Relaxed structures: Im-3m W(110) on Pm-3m CoGa(110)

3 cells of W(110) on 2 of CoGa(110), with [1-1-1] along [001]; the film is strained by +3.7% and +3.7% in the plane and −2.6% along its normal. The learned potential PET-MAD placed the film on the substrate, for up to three pairs of terminations. DFT then relaxed up to 6 Å on each side of the interface, with the rest of the substrate held and the rest of the film rigid, and the same atoms of each slab alone.

The interface (Co12Ga12W18), relaxed in r2SCAN+rVV10:
42
Lattice="2.8358 0 0 0 8.0208 0 0 0 38.4" pbc="T T F"
Ga 1.416 0.001 7.626
Ga 1.416 4.011 7.626
Co 2.835 2.005 7.913
Co 2.835 6.016 7.913
Ga 1.417 2.003 9.801
Co 2.835 4.008 9.836
Ga 1.417 6.014 9.801
Co 2.835 8.018 9.836
Ga 1.417 0 11.793
Co 0.001 2.005 11.816
Ga 1.417 4.01 11.793
Co 0.001 6.015 11.816
Ga 1.418 2.005 13.795
Co 2.833 4.015 13.814
Ga 1.418 6.015 13.809
Co 0.003 8.016 13.814
Ga 1.438 0 15.832
Co 0.001 2.005 15.769
Ga 1.399 4.01 15.832
Co 0 6.015 15.816
Co 0.058 0.036 17.849
Ga 1.419 2.005 17.803
Co 2.779 3.974 17.85
Ga 1.417 6.015 17.842
W 0.003 2.003 20.05
W 1.012 4.639 20.068
W 1.832 7.388 20.069
W 0.942 0.662 22.212
W 1.901 3.344 22.212
W 0.004 6.013 22.212
W 0.003 2.003 24.383
W 0.947 4.676 24.376
W 1.896 7.351 24.376
W 0.949 0.666 26.547
W 1.894 3.34 26.547
W 0.004 6.013 26.547
W 0.005 2.002 28.727
W 0.951 4.675 28.727
W 1.896 7.349 28.727
W 0.949 0.662 30.806
W 1.894 3.335 30.806
W 0.004 6.009 30.806

The strained slab of Im-3m W(110) alone (W18), relaxed in r2SCAN+rVV10:
18
Lattice="2.8358 0 0 0 8.0208 0 0 0 24" pbc="T T F"
W 0.005 2.001 6.66
W 0.95 4.675 6.66
W 1.895 7.348 6.66
W 0.949 0.664 8.735
W 1.894 3.338 8.735
W 0.003 6.012 8.735
W 0.003 2.001 10.924
W 0.949 4.675 10.924
W 1.894 7.348 10.924
W 0.949 0.665 13.088
W 1.894 3.338 13.088
W 0.003 6.012 13.088
W 0.005 2 15.268
W 0.95 4.674 15.268
W 1.896 7.348 15.268
W 0.949 0.66 17.348
W 1.894 3.334 17.348
W 0.003 6.008 17.348
